Relaxed structures from a DFT study of interstitial H near the interface of amorphous Hf0.5Zr0.5O2 on amorphous SiO2

They can include metastable forms and reference structures, such as a clean host or a free molecule. Learned potentials proposed many of the starting structures, and made any amorphous part.

A periodic cell (HHf20O150Si35Zr20, charge +1), relaxed in r2SCAN:
226
Lattice="11 0 0 0 11 0 0 0 24.4819" pbc="T T T"
O 7.058 3.71 0.081
Hf 8.026 7.354 0.132
Si 8.001 2.384 0.187
Zr 3.29 10.748 0.243
O 0.769 8.676 0.472
O 1.205 3.279 0.562
O 7.034 1.27 0.945
Hf 4.323 7.582 0.917
O 9.316 2.797 1.088
Zr 10.62 4.656 1.14
O 6.238 7.99 1.233
O 1.575 0.253 1.294
Hf 10.788 10.289 1.26
O 9.054 8.738 1.378
O 8.698 5.882 1.524
Zr 7.271 10.094 1.478
O 3.975 0.863 1.904
O 3.377 9.233 1.924
O 9.076 0.156 1.991
Zr 2.231 2.108 2.087
O 0.667 5.895 2.297
O 4.225 3.343 2.516
O 3.444 6.684 2.5
Hf 5.686 1.935 2.727
O 5.842 10.785 2.95
O 0.227 1.559 3.031
O 7.393 3.017 3.002
O 0.236 9.107 2.961
Hf 9.28 1.921 3.085
O 9.825 4.14 3.229
Hf 7.894 4.988 3.223
Hf 1.679 7.638 3.263
O 7.553 9.12 3.305
O 1.679 3.549 3.449
Zr 9.36 8.268 3.402
Zr 3.712 10.446 3.543
Zr 3.972 5.023 3.679
O 5.968 5.481 3.665
O 2.556 1.009 3.982
O 8.191 0.617 4.358
Zr 0.398 4.986 4.358
O 8.371 6.645 4.372
O 10.951 7.111 4.44
O 2.747 8.745 4.559
O 5.381 1.684 4.673
O 2.204 5.992 4.655
Zr 6.684 10.084 4.875
Hf 1.127 1.98 5.034
O 9.998 2.342 5.212
O 9.278 9.099 5.337
O 4.689 10.172 5.275
O 3.905 3.886 5.389
O 7.645 4.409 5.471
O 6.154 8.157 5.491
O 4.475 6.294 5.646
Zr 6.527 6.191 5.743
O 0.29 0.165 5.798
O 1.289 3.863 5.875
Zr 9.212 0.391 6.031
O 10.198 5.281 6.082
Zr 9.843 7.274 6.242
Hf 4.141 8.36 6.186
Hf 4.474 2.193 6.379
Hf 2.766 5.168 6.631
O 2.449 1.63 6.666
Zr 9.06 3.629 6.65
O 7.321 10.651 6.729
O 8.06 6.792 7.126
O 8.436 1.805 7.24
O 0.474 8.008 7.199
Zr 0.871 10.031 7.335
O 2.79 9.752 7.411
O 3.151 7.035 7.508
O 4.903 0.576 7.617
O 5.947 2.908 7.626
H 8.871 9.565 7.828
O 9.626 10.169 7.859
O 3.444 3.69 7.997
O 5.096 8.749 7.954
O 10.997 3.076 8.083
O 1.28 5.488 8.106
O 5.834 5.774 8.149
Zr 6.781 1.016 8.305
Zr 1.83 2.275 8.533
O 8.768 4.244 8.583
O 0.687 0.515 8.685
Hf 1.694 7.384 8.884
Hf 7.796 6.055 9.025
Hf 4.066 10.329 9.035
Hf 5.113 4.028 9.295
Zr 10.821 4.64 9.327
O 9.792 6.513 9.332
Hf 4.92 7.367 9.402
O 3.246 1.213 9.573
O 0.458 8.956 9.617
O 3.201 8.495 9.716
O 6.11 10.458 9.678
O 8.462 1.192 9.764
O 6.953 7.635 9.86
Zr 10.095 10.901 9.937
O 3.791 5.793 9.981
O 5.957 2.221 10.098
O 6.853 4.673 10.29
O 1.388 3.541 10.38
O 1.099 6.28 10.591
Hf 7.944 2.971 10.701
O 9.061 9.288 10.729
O 9.832 3.687 11.006
Zr 10.435 7.699 10.994
O 3.993 3.632 11.057
Zr 7.047 9.37 11.134
O 10.898 0.871 11.348
O 3.918 10.56 11.327
O 5.113 8.282 11.361
Hf 4.165 1.658 11.456
Hf 2.616 5.069 11.53
Hf 0.291 2.668 12.02
O 9.002 6.646 12.008
Si 4.189 9.276 12.275
O 7.408 10.94 12.251
O 2.382 1.902 12.437
O 7.789 2.497 12.562
O 0.368 7.942 12.684
O 5.401 1.533 12.958
Si 6.975 1.212 13.15
O 1.055 4.369 13.068
O 3.512 5.904 13.076
O 7.289 8.203 13.102
O 2.943 8.693 13.112
Si 8.423 7.05 13.442
O 5.266 9.726 13.439
Si 1.866 1.441 13.946
O 0.345 1.949 13.891
O 1.982 10.865 14.074
Si 0.083 7.635 14.242
O 9.677 4.17 14.347
O 7.73 5.855 14.269
Si 6.176 8.666 14.255
O 9.478 7.803 14.424
Si 0.269 4.586 14.532
Si 4.333 6.035 14.459
O 5.363 7.311 14.509
Si 2.331 9.366 14.474
O 7.372 0.933 14.688
O 5.081 4.607 14.686
O 0.465 6.167 14.745
O 2.821 2.173 14.995
O 1.001 8.672 15.057
Si 8.425 4.745 15.238
O 7.032 9.402 15.411
O 3.44 9.335 15.646
O 7.236 3.796 15.832
O 3.467 6.285 15.824
O 0.733 3.91 15.918
Si 7.646 10.876 15.86
Si 5.618 3.908 16.058
O 9.206 10.953 16.321
O 4.96 2.454 16.378
Si 3.407 2.01 16.494
O 9.161 5.419 16.506
O 0.308 1.464 16.949
O 3.089 0.523 17.011
Si 3.375 9.952 17.142
O 6.851 0.289 17.195
Si 0.906 2.973 17.223
O 5.083 4.835 17.296
Si 4.192 6.204 17.284
Si 10.002 0.687 17.541
O 2.51 2.941 17.474
O 5.282 7.374 17.547
O 4.776 9.858 17.852
O 2.373 9.071 18.05
Si 8.925 5.727 18.067
O 7.587 6.545 18.243
O 9.151 1.838 18.337
Si 6.181 10.38 18.331
O 3.074 6.465 18.427
O 0.165 3.5 18.572
O 10.17 6.591 18.598
Si 6.43 7.524 18.68
O 7.021 9.034 18.668
O 10.351 10.588 18.683
O 8.717 4.365 18.901
Si 2.592 7.868 19.126
Si 9.696 3.124 19.174
O 5.975 0.263 19.645
O 1.205 7.604 19.843
Si 10.659 7.246 19.98
O 5.907 7.104 20.162
Si 9.892 10.221 20.197
O 3.641 8.354 20.279
O 9.869 8.616 20.345
O 8.425 10.786 20.561
Si 7.02 0.526 20.827
O 9.686 2.869 20.79
O 7.204 2.114 20.934
O 10.443 6.173 21.185
Si 4.724 7.546 21.178
O 10.936 10.916 21.233
Si 8.374 2.865 21.749
O 3.949 6.276 21.818
O 7.834 4.338 22.126
O 6.34 10.99 22.185
O 5.396 8.508 22.326
Si 0.44 0.329 22.7
O 1.011 1.864 22.707
Si 10.658 6.586 22.738
O 1.046 7.488 22.668
O 5.214 4.215 22.783
O 2.606 4.107 22.893
Si 3.89 5.137 22.984
O 1.734 10.268 23.032
Si 6.119 9.721 23.122
O 8.557 2.059 23.167
Si 6.7 4.631 23.255
O 9.43 7.454 23.267
Si 1.975 2.804 23.628
Si 1.604 8.656 23.597
O 6.771 6.169 23.657
O 10.78 5.343 23.789
O 10.434 0.013 23.898
O 7.492 9.32 23.894
O 3.185 8.593 23.968
O 3.091 1.798 24.255
O 3.938 5.907 24.402
O 5.255 10.23 24.425

A periodic cell (HHf20O150Si35Zr20, charge +1), relaxed in r2SCAN:
226
Lattice="11 0 0 0 11 0 0 0 24.4819" pbc="T T T"
O 7.06 3.709 0.095
Hf 8.015 7.346 0.14
Si 8.008 2.384 0.201
Zr 3.286 10.755 0.243
O 0.753 8.7 0.504
O 1.194 3.286 0.572
O 7.035 1.264 0.932
Hf 4.303 7.586 0.915
O 9.309 2.791 1.125
Zr 10.61 4.646 1.172
O 6.22 7.991 1.208
O 1.586 0.249 1.317
Hf 10.783 10.315 1.316
O 9.047 8.739 1.376
Zr 7.264 10.095 1.441
O 8.686 5.886 1.549
O 3.974 0.875 1.902
O 3.394 9.249 1.923
O 9.041 0.141 2.052
Zr 2.219 2.116 2.092
O 0.627 5.907 2.336
O 4.198 3.357 2.515
O 3.418 6.697 2.505
Hf 5.664 1.947 2.721
O 5.852 10.794 2.926
O 0.2 1.538 3.019
O 7.384 2.995 3.019
O 0.21 9.094 2.99
Hf 9.257 1.898 3.145
Hf 7.88 4.973 3.233
O 9.805 4.128 3.272
Hf 1.662 7.633 3.297
O 7.51 9.058 3.262
Zr 9.342 8.23 3.401
O 1.631 3.544 3.461
Zr 3.697 10.458 3.541
Zr 3.962 5.039 3.682
O 5.956 5.476 3.66
O 2.55 1.027 3.975
O 8.156 0.57 4.446
Zr 0.362 5.002 4.405
O 8.347 6.627 4.379
O 10.927 7.119 4.493
O 2.739 8.764 4.566
O 5.349 1.697 4.661
O 2.187 6.002 4.666
Zr 6.704 10.069 4.773
Hf 1.134 2.007 5.035
O 9.999 2.304 5.244
O 4.721 10.163 5.234
O 9.23 9.094 5.321
O 3.897 3.905 5.386
O 7.622 4.393 5.483
O 6.188 8.173 5.518
O 4.475 6.32 5.634
O 0.332 0.155 5.723
Zr 6.53 6.197 5.748
O 1.276 3.886 5.891
Zr 9.285 0.276 6.104
O 10.148 5.289 6.13
Hf 4.153 8.384 6.196
Zr 9.841 7.305 6.312
Hf 4.475 2.217 6.387
Hf 2.775 5.186 6.643
O 2.463 1.651 6.658
Zr 9.022 3.581 6.652
O 7.282 10.455 6.864
O 8.297 1.733 7.141
O 8.035 6.803 7.138
O 0.521 8.028 7.196
H 7.061 9.606 7.288
Zr 0.921 10.074 7.289
O 2.872 9.749 7.376
O 3.199 7.037 7.546
O 4.942 0.59 7.585
O 5.924 2.956 7.661
O 9.842 10.295 7.808
O 5.162 8.772 7.95
O 3.446 3.721 8
O 10.993 3.016 8.092
O 1.278 5.503 8.089
O 5.827 5.782 8.171
Zr 6.746 1.12 8.408
Zr 1.857 2.27 8.567
O 8.754 4.214 8.579
O 0.951 0.449 8.754
Hf 1.698 7.396 8.892
Hf 7.793 6.055 9.04
Hf 4.064 10.361 9.021
Hf 5.102 4.062 9.328
Zr 10.827 4.63 9.294
O 9.795 6.505 9.297
Hf 4.915 7.386 9.4
O 3.384 1.295 9.567
O 8.473 1.224 9.738
O 3.208 8.532 9.699
O 0.458 8.927 9.651
O 6.099 10.485 9.686
Zr 10.117 10.839 9.807
O 6.951 7.644 9.855
O 3.793 5.811 10.007
O 5.996 2.252 10.121
O 6.864 4.685 10.31
O 1.404 3.546 10.363
O 1.094 6.271 10.576
Hf 7.988 2.993 10.712
O 9.073 9.3 10.732
O 9.856 3.739 11.003
Zr 10.424 7.684 10.988
O 4.001 3.652 11.097
Zr 7.062 9.38 11.125
O 10.896 0.922 11.199
O 3.899 10.583 11.335
O 5.111 8.309 11.356
Hf 4.172 1.673 11.49
Hf 2.601 5.076 11.547
Hf 0.287 2.646 11.989
O 8.96 6.644 11.979
Si 4.182 9.295 12.273
O 7.399 10.94 12.253
O 2.375 1.893 12.435
O 7.844 2.489 12.567
O 0.371 7.881 12.676
O 5.435 1.564 12.973
O 1.05 4.359 13.069
O 3.491 5.919 13.091
O 7.274 8.21 13.095
O 2.935 8.696 13.101
Si 7.005 1.22 13.156
Si 8.4 7.044 13.423
O 5.248 9.739 13.451
Si 1.844 1.429 13.939
O 0.318 1.916 13.856
O 1.974 10.857 14.078
Si 0.074 7.608 14.235
O 9.661 4.173 14.348
O 7.71 5.85 14.255
Si 6.164 8.673 14.252
O 9.468 7.784 14.4
Si 0.257 4.572 14.528
Si 4.322 6.044 14.467
O 5.354 7.317 14.51
Si 2.318 9.354 14.467
O 7.408 0.929 14.69
O 5.067 4.614 14.687
O 0.458 6.15 14.767
O 2.79 2.17 14.991
O 0.983 8.662 15.038
Si 8.408 4.751 15.234
O 7.028 9.398 15.409
O 3.418 9.318 15.648
O 7.223 3.796 15.827
O 3.463 6.29 15.837
O 0.708 3.878 15.911
Si 7.646 10.866 15.864
Si 5.604 3.907 16.053
O 4.942 2.453 16.361
O 9.198 10.92 16.352
Si 3.391 2.004 16.484
O 9.133 5.437 16.503
O 3.083 0.515 17
O 0.299 1.442 16.959
Si 3.359 9.944 17.14
O 6.828 0.29 17.182
Si 0.892 2.955 17.222
O 5.074 4.827 17.3
Si 4.192 6.202 17.293
O 2.496 2.93 17.471
Si 9.998 0.665 17.562
O 5.292 7.363 17.55
O 4.761 9.847 17.851
Si 8.92 5.721 18.072
O 2.358 9.07 18.058
O 7.599 6.557 18.285
Si 6.164 10.384 18.323
O 9.141 1.816 18.352
O 3.078 6.469 18.438
O 0.152 3.486 18.57
O 10.178 6.56 18.614
Si 6.428 7.529 18.692
O 7.009 9.044 18.67
O 10.357 10.577 18.713
O 8.701 4.347 18.884
Si 2.583 7.868 19.134
Si 9.683 3.113 19.173
O 5.962 0.278 19.632
O 1.2 7.595 19.857
Si 10.657 7.227 19.995
O 5.897 7.113 20.171
Si 9.875 10.203 20.218
O 3.628 8.357 20.291
O 9.861 8.595 20.357
O 8.402 10.763 20.559
Si 7.004 0.518 20.82
O 9.676 2.874 20.791
O 7.202 2.102 20.948
O 10.449 6.158 21.207
Si 4.709 7.541 21.184
O 10.89 10.903 21.278
Si 8.369 2.864 21.756
O 3.939 6.264 21.817
O 7.815 4.332 22.129
O 6.314 10.977 22.169
O 5.375 8.493 22.343
Si 0.407 0.335 22.735
O 0.979 1.869 22.723
O 1.027 7.492 22.702
O 5.197 4.206 22.806
Si 10.646 6.58 22.76
O 2.587 4.108 22.895
Si 3.874 5.133 22.989
Si 6.105 9.714 23.116
O 1.705 10.278 23.056
O 8.572 2.071 23.179
Si 6.688 4.623 23.266
O 9.409 7.448 23.267
Si 1.955 2.809 23.634
Si 1.578 8.669 23.625
O 6.761 6.161 23.666
O 10.762 5.346 23.824
O 7.486 9.319 23.881
O 10.417 0.034 23.953
O 3.165 8.605 23.976
O 3.072 1.802 24.256
O 3.914 5.911 24.404
O 5.253 10.238 24.422

A periodic cell (HHf20O150Si35Zr20, charge -1), relaxed in r2SCAN:
226
Lattice="11 0 0 0 11 0 0 0 24.4819" pbc="T T T"
O 7.087 3.691 0.083
Si 8.053 2.376 0.208
Hf 8.08 7.354 0.15
Zr 3.295 10.733 0.311
O 0.794 8.665 0.404
O 1.239 3.284 0.558
O 7.092 1.237 0.93
Hf 4.377 7.6 0.977
O 9.368 2.8 1.089
Zr 10.639 4.68 1.176
Hf 10.812 10.263 1.189
O 1.556 0.287 1.281
O 6.307 7.993 1.264
O 8.74 5.81 1.412
O 9.12 8.733 1.375
Zr 7.342 10.091 1.534
O 3.994 0.834 1.924
O 9.177 0.177 1.995
O 3.382 9.224 1.978
Zr 2.278 2.15 2.11
O 0.64 5.987 2.322
O 4.258 3.308 2.425
O 3.441 6.68 2.494
Hf 5.73 1.904 2.698
O 7.441 2.99 2.936
O 0.341 9.127 2.891
O 5.884 10.766 2.964
O 0.306 1.731 3.065
Hf 9.324 1.937 3.134
O 9.855 4.188 3.229
Hf 7.857 4.971 3.158
Hf 1.754 7.675 3.278
O 7.709 9.19 3.338
O 1.839 3.72 3.395
Zr 9.51 8.335 3.443
O 5.922 5.525 3.486
Zr 3.917 4.94 3.624
Zr 3.761 10.475 3.63
O 2.603 1.085 3.987
O 8.435 6.692 4.191
O 8.238 0.625 4.373
Zr 0.399 5.092 4.383
O 0.023 7.17 4.53
O 5.409 1.786 4.621
O 2.639 8.897 4.608
O 2.291 6.061 4.677
O 5.523 8.2 4.682
Zr 6.685 9.958 4.931
Hf 1.153 2.072 5.042
O 9.988 2.437 5.218
O 7.565 4.514 5.263
O 9.574 9.164 5.342
O 3.919 3.927 5.37
Zr 6.562 6.574 5.423
O 4.691 10.339 5.382
O 0.339 0.292 5.702
H 7.439 8.308 5.795
O 1.294 3.958 5.856
O 4.639 6.267 5.943
Zr 9.247 0.432 6.09
O 10.147 5.34 6.075
Hf 4.018 8.386 6.172
Hf 4.509 2.221 6.342
Zr 9.765 7.339 6.35
Zr 8.876 3.737 6.521
O 2.5 1.716 6.637
Hf 2.805 5.202 6.678
O 7.355 10.632 6.742
O 7.932 6.54 7.106
Zr 0.876 10.011 7.129
O 8.379 1.874 7.19
O 0.4 7.99 7.31
O 2.841 9.822 7.308
O 2.964 7.114 7.441
O 4.926 0.626 7.602
O 5.992 2.905 7.624
O 5.122 8.648 7.848
O 9.881 10.354 7.797
O 3.474 3.719 8.014
O 0.039 2.96 8.121
O 1.269 5.461 8.145
Zr 6.831 0.937 8.271
Zr 1.842 2.229 8.546
O 8.783 4.227 8.493
O 5.619 5.736 8.557
O 1.067 0.323 8.687
Hf 7.699 5.962 9.047
Hf 1.708 7.337 9.032
Hf 3.99 10.437 8.97
Hf 5.162 3.881 9.281
Zr 10.781 4.607 9.271
O 9.667 6.487 9.329
Hf 4.877 7.452 9.451
O 3.387 1.337 9.611
O 3.177 8.674 9.647
O 6.032 10.376 9.618
O 8.444 1.03 9.725
O 0.419 8.842 9.782
Zr 10.219 10.707 9.774
O 6.921 7.599 9.913
O 3.358 6.173 10.076
O 5.982 2.123 10.158
O 6.951 4.49 10.3
O 1.4 3.535 10.387
O 0.859 6.159 10.635
Hf 7.997 2.794 10.697
O 9.046 9.281 10.768
O 9.818 3.656 10.967
O 4.01 3.756 11.027
Zr 10.306 7.594 11.025
O 10.936 0.929 11.108
Zr 7.041 9.385 11.061
O 5.076 8.361 11.42
O 3.91 10.668 11.411
Hf 4.191 1.739 11.499
Hf 2.508 5.096 11.53
Hf 0.278 2.634 11.949
O 8.877 6.598 12.099
Si 4.161 9.364 12.323
O 7.227 10.911 12.278
O 2.385 1.951 12.459
O 7.87 2.401 12.588
O 0.323 7.848 12.695
O 5.397 1.663 13.047
O 0.952 4.367 13.078
O 3.41 5.897 13.126
O 7.216 8.237 13.149
O 2.892 8.73 13.106
Si 6.94 1.209 13.186
Si 8.335 7.081 13.512
O 5.157 9.775 13.574
O 0.29 1.894 13.832
Si 1.826 1.456 13.934
O 1.979 10.888 14.119
Si 0.027 7.62 14.249
Si 6.098 8.684 14.29
O 9.582 4.18 14.372
O 7.653 5.918 14.402
Si 0.18 4.585 14.523
Si 4.256 6.044 14.478
O 5.283 7.321 14.531
O 9.427 7.838 14.454
Si 2.286 9.37 14.479
O 7.35 0.905 14.72
O 5.023 4.623 14.717
O 0.374 6.158 14.809
O 2.745 2.201 15.016
O 0.949 8.676 15.044
Si 8.362 4.757 15.288
O 6.966 9.381 15.475
O 3.367 9.31 15.685
O 7.176 3.795 15.87
O 0.656 3.875 15.898
O 3.411 6.284 15.866
Si 7.601 10.85 15.889
Si 5.56 3.917 16.078
O 4.9 2.464 16.399
O 9.163 10.918 16.35
Si 3.347 2.018 16.498
O 9.132 5.372 16.567
O 3.052 0.528 17.02
O 0.262 1.448 16.957
O 6.82 0.3 17.227
Si 0.847 2.966 17.208
Si 3.337 9.958 17.162
O 5.04 4.839 17.33
Si 4.16 6.214 17.307
O 2.447 2.942 17.485
Si 9.961 0.669 17.553
O 5.259 7.382 17.551
O 4.741 9.879 17.881
Si 8.892 5.708 18.116
O 2.35 9.094 18.104
O 7.557 6.539 18.268
O 9.114 1.823 18.352
Si 6.154 10.386 18.357
O 3.067 6.485 18.471
O 0.113 3.503 18.557
O 10.134 6.58 18.638
Si 6.403 7.527 18.689
O 6.995 9.036 18.676
O 10.323 10.57 18.689
O 8.673 4.353 18.961
Si 9.663 3.11 19.188
Si 2.579 7.884 19.168
O 5.977 0.252 19.687
O 1.181 7.606 19.852
Si 10.642 7.239 20.012
O 5.878 7.109 20.166
Si 9.9 10.218 20.217
O 3.62 8.366 20.329
O 9.858 8.613 20.372
O 8.439 10.787 20.599
O 9.7 2.841 20.797
Si 7.028 0.521 20.866
O 7.219 2.111 20.952
O 10.452 6.162 21.21
Si 4.724 7.56 21.214
O 10.99 10.919 21.195
Si 8.396 2.853 21.771
O 3.963 6.285 21.852
O 7.871 4.332 22.135
O 6.35 0.002 22.224
O 5.43 8.525 22.327
O 1.107 7.471 22.632
Si 0.507 0.321 22.668
O 1.079 1.856 22.689
O 5.257 4.231 22.788
Si 10.709 6.582 22.762
O 2.661 4.106 22.919
Si 3.933 5.146 23.024
O 1.792 10.253 22.993
O 8.592 2.049 23.177
Si 6.142 9.724 23.164
Si 6.744 4.637 23.273
O 9.487 7.468 23.277
Si 2.021 2.797 23.648
O 6.821 6.179 23.648
Si 1.667 8.642 23.563
O 10.467 0.002 23.829
O 10.851 5.345 23.799
O 7.526 9.33 23.909
O 3.23 8.575 23.992
O 3.135 1.786 24.264
O 4.009 5.921 24.433
O 5.259 10.206 24.452

A periodic cell (HHf20O150Si35Zr20, charge -1), relaxed in r2SCAN:
226
Lattice="11 0 0 0 11 0 0 0 24.4819" pbc="T T T"
O 7.051 3.735 0.057
Hf 8.016 7.368 0.149
Si 7.986 2.405 0.196
Zr 3.3 10.777 0.246
O 0.745 8.736 0.492
O 1.201 3.294 0.55
O 7.008 1.296 0.925
Hf 4.296 7.597 0.932
O 9.296 2.821 1.092
Zr 10.606 4.657 1.186
O 6.215 7.986 1.198
O 1.598 0.277 1.274
Hf 10.789 10.362 1.33
O 9.043 8.765 1.366
O 8.674 5.914 1.547
Zr 7.266 10.127 1.475
O 3.98 0.895 1.891
O 3.416 9.277 1.914
O 9.033 0.184 1.981
Zr 2.224 2.132 2.092
O 0.628 5.923 2.316
O 4.184 3.368 2.525
O 3.405 6.711 2.502
Hf 5.662 1.962 2.757
O 5.849 10.82 2.949
O 0.194 1.523 2.957
O 7.375 3.029 2.996
O 0.211 9.123 2.973
Hf 9.257 1.932 3.127
O 9.8 4.159 3.236
Hf 7.863 5.005 3.261
Hf 1.649 7.652 3.308
O 7.518 9.103 3.269
O 1.6 3.549 3.44
Zr 9.328 8.249 3.391
Zr 3.721 10.472 3.551
Zr 3.954 5.052 3.709
O 5.939 5.498 3.66
O 2.545 1.036 3.949
O 8.195 0.616 4.358
Zr 0.347 5.02 4.411
O 8.35 6.655 4.376
O 10.926 7.143 4.469
O 2.738 8.784 4.551
O 5.343 1.718 4.684
O 2.173 6.013 4.657
Zr 6.712 10.079 4.876
Hf 1.132 2.021 5.023
O 10.009 2.386 5.194
O 9.219 9.105 5.286
O 4.713 10.172 5.255
O 3.879 3.895 5.38
O 7.624 4.42 5.463
O 6.159 8.153 5.512
O 0.3 0.193 5.636
O 4.447 6.311 5.639
Zr 6.504 6.195 5.804
O 1.27 3.902 5.876
Zr 9.219 0.362 6.091
O 10.152 5.338 6.109
Hf 4.145 8.39 6.225
Zr 9.814 7.36 6.293
Hf 4.483 2.218 6.44
O 2.429 1.646 6.648
Zr 9.044 3.626 6.663
Hf 2.765 5.18 6.656
O 7.3 10.66 6.72
O 8.041 6.81 7.134
O 8.409 1.815 7.208
O 0.507 8.059 7.154
Zr 0.893 10.126 7.198
O 2.83 9.718 7.36
O 3.179 7.032 7.547
O 4.881 0.575 7.594
O 5.947 2.902 7.682
O 9.867 10.279 7.727
O 3.443 3.708 7.985
O 5.105 8.773 7.98
O 10.98 3.067 8.06
O 1.25 5.52 8.061
O 5.833 5.796 8.118
Zr 6.798 0.912 8.358
Zr 1.801 2.245 8.561
O 8.762 4.268 8.58
O 0.917 0.436 8.709
Hf 1.648 7.423 8.848
Hf 7.787 6.075 9.029
Hf 3.967 10.376 9.034
Hf 5.103 4.031 9.328
Zr 10.812 4.65 9.305
O 9.787 6.532 9.326
H 8.068 10.076 9.297
Hf 4.887 7.404 9.426
O 3.325 1.305 9.57
O 8.431 1.344 9.725
O 3.154 8.512 9.718
O 0.391 8.903 9.654
O 5.887 10.586 9.754
Zr 9.984 10.707 9.771
O 6.942 7.644 9.869
O 3.82 5.792 10.015
O 5.933 2.277 10.18
O 1.382 3.538 10.346
O 6.832 4.717 10.28
O 1.109 6.244 10.526
Hf 7.95 3.01 10.697
Zr 7.158 9.445 10.947
O 9.842 3.747 11.004
Zr 10.453 7.645 11.049
O 10.787 0.935 11.086
O 3.957 3.641 11.097
O 9.248 9.296 11.11
O 5.12 8.38 11.336
O 3.783 10.605 11.387
Hf 4.215 1.664 11.456
Hf 2.581 5.066 11.522
Hf 0.263 2.59 11.932
O 8.971 6.567 11.984
O 7.298 10.944 12.208
Si 4.188 9.327 12.278
O 2.359 1.876 12.402
O 7.818 2.481 12.563
O 0.501 7.651 12.703
O 5.397 1.584 13.023
O 7.287 8.209 13.047
Si 6.968 1.219 13.135
O 1.004 4.338 13.071
O 3.464 5.908 13.083
O 2.958 8.676 13.112
Si 8.401 7.047 13.392
O 5.219 9.756 13.493
O 0.297 1.864 13.816
Si 1.833 1.405 13.891
O 1.974 10.836 14.1
Si 0.106 7.523 14.247
Si 6.179 8.667 14.188
O 7.7 5.878 14.265
O 9.624 4.154 14.37
Si 4.316 6.056 14.434
O 9.503 7.772 14.35
Si 0.228 4.526 14.523
O 5.359 7.312 14.466
Si 2.324 9.327 14.461
O 7.422 0.9 14.659
O 5.055 4.622 14.674
O 0.43 6.086 14.876
O 2.761 2.154 14.968
O 0.992 8.619 15.027
Si 8.383 4.767 15.232
O 7.041 9.357 15.379
O 3.404 9.287 15.669
O 7.203 3.805 15.829
O 3.474 6.31 15.822
Si 7.627 10.832 15.826
O 0.661 3.795 15.902
Si 5.586 3.912 16.033
O 4.929 2.456 16.334
Si 3.383 1.994 16.445
O 9.167 10.88 16.364
O 9.083 5.463 16.514
O 3.121 0.508 16.99
O 0.296 1.375 16.972
O 6.769 0.261 17.125
Si 3.351 9.933 17.143
Si 0.88 2.895 17.211
O 5.051 4.818 17.292
Si 4.213 6.219 17.267
O 2.485 2.898 17.454
O 5.359 7.34 17.504
Si 9.981 0.616 17.561
O 4.733 9.799 17.901
Si 8.922 5.698 18.09
O 2.321 9.101 18.074
Si 6.152 10.367 18.296
O 9.132 1.771 18.355
O 3.12 6.522 18.425
O 7.625 6.54 18.405
O 0.155 3.426 18.57
O 10.197 6.516 18.627
O 7.026 9.044 18.639
Si 6.439 7.532 18.693
O 10.344 10.533 18.713
O 8.708 4.303 18.867
Si 2.578 7.894 19.137
Si 9.683 3.069 19.17
O 5.983 0.273 19.602
O 1.204 7.566 19.851
Si 10.663 7.202 20.004
O 5.854 7.154 20.158
Si 9.877 10.18 20.228
O 3.596 8.399 20.309
O 9.866 8.572 20.361
O 8.403 10.737 20.57
Si 7.008 0.506 20.807
O 9.676 2.847 20.789
O 7.208 2.091 20.919
O 10.458 6.147 21.223
Si 4.683 7.577 21.192
O 10.898 10.898 21.267
Si 8.361 2.854 21.748
O 3.915 6.293 21.808
O 7.812 4.331 22.089
O 6.301 10.979 22.149
O 5.368 8.515 22.342
Si 0.423 0.341 22.726
O 0.995 1.878 22.695
O 1.027 7.51 22.7
O 5.203 4.243 22.76
Si 10.647 6.595 22.776
O 2.592 4.122 22.876
Si 3.873 5.154 22.98
O 1.721 10.287 23.029
Si 6.11 9.728 23.124
O 8.541 2.067 23.169
Si 6.695 4.651 23.233
O 9.41 7.469 23.262
Si 1.965 2.817 23.621
O 6.786 6.189 23.616
Si 1.58 8.689 23.625
O 10.762 5.361 23.827
O 10.431 0.052 23.936
O 7.489 9.336 23.876
O 3.165 8.611 23.976
O 3.098 1.815 24.213
O 3.926 5.921 24.394
O 5.261 10.259 24.417
